Relaxed structures: Li2TiBr6

In Li2TiBr6, every Br atom was replaced by Cl or I. Each began in the structure of Li2TiBr6, and the atoms and the lattice relaxed within its symmetry.

Li2TiBr6 (P-31m), relaxed in HSE06+D3 (VASP):
{"group": "P-31m", "cell": {"a": 6.546, "c": 6.34}, "sites": [["Br", "6k", 0, 0.3109, 0.2302], ["Li", "2c", "1/3", "2/3", 0], ["Ti", "1a", 0, 0, 0]]}

Li2TiBr6 (P-31m), relaxed in r2SCAN+D3(BJ) (VASP):
{"group": "P-31m", "cell": {"a": 6.505, "c": 6.143}, "sites": [["Br", "6k", 0, 0.3146, 0.2386], ["Li", "2c", "1/3", "2/3", 0], ["Ti", "1a", 0, 0, 0]]}

Li2TiBr6 (P-31m), relaxed in vdW-DF-C09 (SIESTA):
{"group": "P-31m", "cell": {"a": 6.435, "c": 5.945}, "sites": [["Br", "6k", 0, 0.316, 0.2493], ["Li", "2c", "1/3", "2/3", 0], ["Ti", "1a", 0, 0, 0]]}

Li2TiCl6 (P-31m), relaxed in rev-vdW-DF2 (VASP):
{"group": "P-31m", "cell": {"a": 6.16, "c": 5.749}, "sites": [["Cl", "6k", 0, 0.3125, 0.2366], ["Li", "2c", "1/3", "2/3", 0], ["Ti", "1a", 0, 0, 0]]}

Li2TiCl6 (P-31m), relaxed in r2SCAN+D3(BJ) (VASP):
{"group": "P-31m", "cell": {"a": 6.128, "c": 5.758}, "sites": [["Cl", "6k", 0, 0.3134, 0.2349], ["Li", "2c", "1/3", "2/3", 0], ["Ti", "1a", 0, 0, 0]]}

Li2TiCl6 (P-31m), relaxed in vdW-DF-C09 (SIESTA):
{"group": "P-31m", "cell": {"a": 6.091, "c": 5.586}, "sites": [["Cl", "6k", 0, 0.3135, 0.2446], ["Li", "2c", "1/3", "2/3", 0], ["Ti", "1a", 0, 0, 0]]}

Li2TiI6 (P-31m), relaxed in rev-vdW-DF2 (VASP):
{"group": "P-31m", "cell": {"a": 7.077, "c": 6.643}, "sites": [["I", "6k", 0, 0.3167, 0.2449], ["Li", "2c", "1/3", "2/3", 0], ["Ti", "1a", 0, 0, 0]]}

Li2TiI6 (P-31m), relaxed in r2SCAN+D3(BJ) (VASP):
{"group": "P-31m", "cell": {"a": 7.079, "c": 6.719}, "sites": [["I", "6k", 0, 0.3162, 0.241], ["Li", "2c", "1/3", "2/3", 0], ["Ti", "1a", 0, 0, 0]]}

Li2TiI6 (P-31m), relaxed in vdW-DF-C09 (SIESTA):
{"group": "P-31m", "cell": {"a": 6.963, "c": 6.449}, "sites": [["I", "6k", 0, 0.3193, 0.2535], ["Li", "2c", "1/3", "2/3", 0], ["Ti", "1a", 0, 0, 0]]}

Li2TiCl6 (P-31m), held on the lattice of Li2TiBr6, relaxed in HSE06+D3 (VASP):
{"group": "P-31m", "cell": {"a": 6.547, "c": 6.335}, "sites": [["Cl", "6k", 0, 0.2978, 0.2082], ["Li", "2c", "1/3", "2/3", 0], ["Ti", "1a", 0, 0, 0]]}

Li2TiCl6 (P-31m), held on the lattice of Li2TiBr6, relaxed in rev-vdW-DF2 (VASP):
{"group": "P-31m", "cell": {"a": 6.532, "c": 6.136}, "sites": [["Cl", "6k", 0, 0.3007, 0.2172], ["Li", "2c", "1/3", "2/3", 0], ["Ti", "1a", 0, 0, 0]]}

Li2TiCl6 (P-31m), held on the lattice of Li2TiBr6, relaxed in r2SCAN+D3(BJ) (VASP):
{"group": "P-31m", "cell": {"a": 6.503, "c": 6.144}, "sites": [["Cl", "6k", 0, 0.3015, 0.2156], ["Li", "2c", "1/3", "2/3", 0], ["Ti", "1a", 0, 0, 0]]}

Li2TiCl6 (P-31m), held on the lattice of Li2TiBr6, relaxed in vdW-DF-C09 (SIESTA):
{"group": "P-31m", "cell": {"a": 6.435, "c": 5.944}, "sites": [["Cl", "6k", 0, 0.3021, 0.2263], ["Li", "2c", "1/3", "2/3", 0], ["Ti", "1a", 0, 0, 0]]}
